Relaxed structures: I41/a CaZnF4(001) on Fm-3m CaO(100)

2 cells of CaZnF4(001) on 5 of CaO(100), with [1-10] along [01-3]; the film is strained by +2.3% and +2.3% in the plane and −1.5% along its normal. The learned potential PET-MAD placed the film on the substrate, for up to three pairs of terminations. DFT then relaxed up to 6 Å on each side of the interface, with the rest of the substrate held and the rest of the film rigid, and the same atoms of each slab alone.

The interface (54 Ca, 56 F, 40 O and 14 Zn atoms), relaxed in r2SCAN+rVV10:
164
Lattice="3.3892 6.7783 0 -6.7783 3.3892 0 0 0 50.4" pbc="T T F"
Ca -1.694 1.692 6.749
Ca -5.083 5.081 6.749
Ca -1.694 5.081 6.749
Ca 1.696 5.081 6.749
Ca -1.694 8.47 6.749
O -3.39 3.386 6.78
O -0.001 3.386 6.78
O -3.39 6.775 6.78
O -0.001 6.775 6.78
O 3.389 6.775 6.78
O -1.695 1.694 9.125
Ca -6.778 3.388 9.115
Ca -3.389 3.388 9.115
Ca 0.001 3.388 9.115
O -5.085 5.084 9.125
O -1.695 5.084 9.125
O 1.694 5.084 9.125
Ca -3.389 6.777 9.115
Ca 0.001 6.777 9.115
O -1.695 8.473 9.125
O 0 0 11.506
Ca -1.695 1.695 11.506
O -3.389 3.389 11.506
O 0 3.389 11.506
Ca -5.084 5.084 11.506
Ca -1.695 5.084 11.506
Ca 1.695 5.084 11.506
O -3.389 6.778 11.506
O 0 6.778 11.506
Ca -1.695 8.473 11.506
Ca 0 0 13.903
O -1.695 1.695 13.903
Ca -3.389 3.389 13.903
Ca 0 3.389 13.903
O -5.084 5.084 13.903
O -1.695 5.084 13.903
O 1.695 5.084 13.903
Ca -3.389 6.778 13.903
Ca 0 6.778 13.903
O -1.695 8.473 13.903
O 0 0 16.299
Ca -1.695 1.695 16.299
O -3.389 3.389 16.299
O 0 3.389 16.299
Ca -5.084 5.084 16.299
Ca -1.695 5.084 16.299
Ca 1.695 5.084 16.299
O -3.389 6.778 16.299
O 0 6.778 16.299
Ca -1.695 8.473 16.299
Ca 0 0 18.696
O -1.695 1.695 18.696
Ca -3.389 3.389 18.696
Ca 0 3.389 18.696
O -5.084 5.084 18.696
O -1.695 5.084 18.696
O 1.695 5.084 18.696
Ca -3.389 6.778 18.696
Ca 0 6.778 18.696
O -1.695 8.473 18.696
Ca -1.692 1.692 21.088
O -6.757 3.416 21.078
O -3.385 3.419 21.099
O -0.017 3.385 21.117
Ca -5.08 5.094 21.111
Ca -1.701 5.076 21.083
Ca 1.691 5.082 21.058
O -3.378 6.749 21.097
O -0.026 6.755 21.064
Ca -1.696 8.473 21.068
O 1.679 5.106 23.294
O -1.72 1.675 23.411
Ca 0.043 6.765 23.436
O -1.675 8.451 23.354
Ca -3.432 3.308 23.478
Ca 0.027 3.368 23.531
Ca 3.353 6.764 23.471
Ca -3.39 6.904 23.492
O -5.043 5.148 23.641
O -1.738 5.033 23.727
F -6.343 3.519 25.67
Zn -1.559 4.847 25.667
F -0.132 6.304 25.677
F -3.951 7.316 25.708
F -3.367 3.44 25.772
F -0.222 3.321 25.932
Ca -4.927 5.254 26.04
Ca 0.244 8.147 26.735
Zn -3.661 8.906 26.78
F -2.63 5.506 27.186
F 2.144 7.103 27.607
F -1.854 8.525 27.554
F -5.31 4.667 28.27
F -4.433 7.816 28.317
F -2.529 2.689 28.412
F -0.267 6.503 28.398
Ca -2.373 6.858 29.127
Ca -0.591 1.768 29.277
Zn -4.058 3.543 29.259
Zn 0.97 5.393 29.316
F 0.031 3.865 30.061
F -2.991 4.871 30.189
F -1.625 8.934 30.192
F 2.135 6.583 30.288
F -2.102 2.282 30.965
F -5.823 4.681 30.965
F -0.74 6.375 30.965
F -3.797 7.366 30.965
Ca -1.421 4.328 31.934
Zn -4.809 6.023 31.934
Zn 0.275 7.718 31.934
Ca -3.115 9.412 31.934
F 0.625 3.645 32.903
F -3.466 5.007 32.901
F 1.618 6.702 32.901
F -1.069 8.729 32.903
F -1.917 2.796 33.651
F -6.009 4.16 33.655
F -0.925 5.854 33.655
F -3.612 7.88 33.651
Zn -0.573 1.786 34.622
Ca -3.962 3.48 34.622
Ca 1.121 5.174 34.622
Zn -2.268 6.87 34.622
F 0.438 3.131 35.593
F -3.281 5.527 35.591
F 1.803 7.222 35.591
F -1.257 8.215 35.593
F -2.434 2.986 36.342
F -5.491 3.977 36.342
F -0.408 5.671 36.342
F -4.129 8.07 36.342
Zn -1.419 4.328 37.312
Ca -4.81 6.023 37.311
Ca 0.274 7.717 37.311
Zn -3.114 9.412 37.312
F -0.076 3.312 38.279
F -2.764 5.34 38.281
F 2.32 7.034 38.281
F -1.771 8.396 38.279
F -2.612 2.436 39.069
F -5.314 4.523 39.064
F -0.23 6.218 39.064
F -4.306 7.52 39.069
Ca -0.571 1.786 40.041
Zn -3.96 3.484 39.984
Zn 1.124 5.178 39.984
Ca -2.266 6.87 40.041
F 0.054 3.858 40.898
F -2.898 4.805 40.903
F 2.186 6.5 40.903
F -1.641 8.942 40.898
F -2.093 2.297 41.848
F -5.825 4.67 41.847
F -0.742 6.365 41.847
F -3.787 7.381 41.848
Ca -1.414 4.328 42.639
Ca -3.109 9.412 42.639
Zn -4.802 6.022 42.842
Zn 0.282 7.717 42.842
F 0.487 3.536 43.6
F -3.309 5.129 43.603
F 1.775 6.824 43.603
F -1.207 8.62 43.6

The strained slab of I41/a CaZnF4(001) alone (14 Ca, 56 F and 14 Zn atoms), relaxed in r2SCAN+rVV10:
84
Lattice="3.3892 6.7783 0 -6.7783 3.3892 0 0 0 32" pbc="T T F"
F -2.316 2.829 7.018
F -5.611 4.121 7.02
F -0.531 5.813 7.021
F -4.009 7.915 7.021
Zn -1.42 4.318 7.782
Zn -3.113 9.406 7.782
Ca -4.807 6.016 7.985
Ca 0.276 7.709 7.985
F -0.061 3.304 8.776
F -2.774 5.34 8.778
F 2.31 7.035 8.777
F -1.756 8.388 8.775
F -2.639 2.406 9.725
F -5.28 4.539 9.724
F -0.197 6.234 9.724
F -4.333 7.489 9.725
Ca -0.573 1.774 10.582
Zn -3.963 3.469 10.642
Zn 1.12 5.164 10.642
Ca -2.267 6.858 10.582
F 0.079 3.811 11.557
F -2.915 4.818 11.555
F 2.17 6.513 11.555
F -1.616 8.894 11.557
F -2.1 2.267 12.343
F -5.821 4.666 12.344
F -0.737 6.36 12.344
F -3.794 7.351 12.343
Ca -1.419 4.313 13.312
Zn -4.806 6.008 13.313
Zn 0.278 7.703 13.313
Ca -3.113 9.397 13.312
F 0.627 3.63 14.282
F -3.463 4.992 14.28
F 1.621 6.687 14.28
F -1.067 8.714 14.282
F -1.915 2.782 15.029
F -6.006 4.145 15.034
F -0.923 5.839 15.034
F -3.61 7.865 15.029
Zn -0.571 1.771 16.001
Ca -3.96 3.465 16
Ca 1.124 5.159 16
Zn -2.266 6.855 16.001
F 0.44 3.116 16.972
F -3.279 5.512 16.97
F 1.805 7.207 16.97
F -1.255 8.2 16.972
F -2.432 2.971 17.721
F -5.489 3.962 17.721
F -0.405 5.657 17.721
F -4.126 8.055 17.721
Zn -1.417 4.314 18.691
Ca -4.808 6.008 18.69
Ca 0.276 7.702 18.69
Zn -3.112 9.397 18.691
F -0.074 3.298 19.657
F -2.762 5.325 19.659
F 2.322 7.019 19.659
F -1.769 8.381 19.657
F -2.61 2.421 20.448
F -5.311 4.508 20.443
F -0.227 6.203 20.443
F -4.304 7.505 20.448
Ca -0.569 1.771 21.419
Zn -3.958 3.469 21.363
Zn 1.126 5.164 21.363
Ca -2.264 6.855 21.419
F 0.056 3.843 22.276
F -2.895 4.79 22.282
F 2.188 6.485 22.282
F -1.639 8.927 22.276
F -2.09 2.282 23.226
F -5.823 4.656 23.226
F -0.739 6.35 23.226
F -3.785 7.366 23.226
Ca -1.412 4.313 24.017
Ca -3.106 9.397 24.017
Zn -4.8 6.007 24.221
Zn 0.284 7.702 24.221
F 0.49 3.521 24.979
F -3.307 5.114 24.982
F 1.777 6.809 24.982
F -1.205 8.605 24.979
